Crystal record: Be4ZnTe5 (I-4m2)

Be4ZnTe5 was built from Be4CdTe5 (I-4m2; itself a constructed crystal) by replacing Cd by Zn.

How was it computed?
r2SCAN: meta-GGA DFT (VASP), gave the structure
HSE06: hybrid DFT (VASP), at the r2SCAN geometry
PBEsol: plane-wave DFT (VASP), relaxed for itself
PET-OMat-S+D3(BJ): machine-learned potential, relaxed for itself

Computing times, on virtual CPUs of a shared AMD EPYC server
Method | k-points | One run
r2SCAN (VASP) | 6×6×6 | 4.9 min on 2 CPUs
PBEsol (VASP) | 6×6×6 | 2 min on 1 CPU
mBJ (VASP) | 6×6×6 | 8.4 min on 1 CPU
PBEsol0 (VASP) | 4×4×4 | 4.8 min on 16 CPUs
HSE06 (VASP) | 4×4×4 | 7.8 min on 16 CPUs
PET-OMat-S+D3(BJ) | n/a | under 1 s on 1 CPU
One run is the wall time to compute the 10-atom cell from scratch, at fixed geometry with those k-points, plus any analysis of its bands, orbitals and charges, which differs between methods. Semilocal runs correct the energies, forces and stresses of HSE06 (VASP) for a coarse k-mesh, and a single run's time leaves them out.

Spin-orbit coupling is left out of the properties listed below, though the crystal holds Te. Optical values are for the mean permittivity over polarisations, from direct transitions, broadened by 0.1 eV or more, and lack excitons, local fields and phonons. They have a k-mesh of their own (8×8×8), which can leave them a few per cent off. For HSE06 they come from the transitions of r2SCAN, all moved by the difference between the direct gaps, which can jump by a few tenths of an eV where that gap changes its k-point or its bands. The onset of absorption is not the band gap. In tests on known crystals, it was typically 23% too low in PBEsol and 8% too low in r2SCAN, but 9% too high with the hybrid HSE06. In tests on transparent crystals, the index at 589 nm was typically 11% too high in PBEsol and 6% too high in r2SCAN, and 3 or 4% off with the hybrid HSE06. The HSE06 k-mesh is coarse, which can put its gap about 0.05 eV off.

Where are the atoms?
data_Be4ZnTe5
_symmetry_space_group_name_H-M 'I-4m2'
_symmetry_Int_Tables_number 119
_cell_length_a 4.063
_cell_length_b 4.063
_cell_length_c 28.865
_cell_angle_alpha 90
_cell_angle_beta 90
_cell_angle_gamma 90
loop_
_atom_site_label
_atom_site_fract_x
_atom_site_fract_y
_atom_site_fract_z
Be1 0 0 0.2016
Be2 0 0 0.3955
Zn1 0 0 0
Te1 0 0.5 0.25
Te2 0 0.5 0.0566
Te3 0.5 0 0.1531

Be has 4 Te at 2.46 to 2.47 Å; Zn has 4 Te at 2.61 Å.

What is known of its stability?
At 0 K, PBEsol finds no imaginary vibration at the zone centre.

What does the calculation predict?
Property | r2SCAN | HSE06 | PBEsol | PET-OMat-S+D3(BJ)
Band gap (eV) | 2.29 | 2.65 | 1.76 | n/a
Formation energy (eV/atom) | −0.473 | n/a | −0.345 | −0.320
Volume per atom (Å³) | 23.83 | n/a | 23.23 | 22.97
Onset of strong absorption (10 per μm), in eV | 3.65 | 4.00 | 3.18 | n/a
Reflectance at 589 nm (%) | 23.5 | 22.0 | 27.2 | n/a
Refractive index at 589 nm | 2.88 | 2.77 | 3.18 | n/a

In r2SCAN the gap is direct; the valence edge is mainly Te p.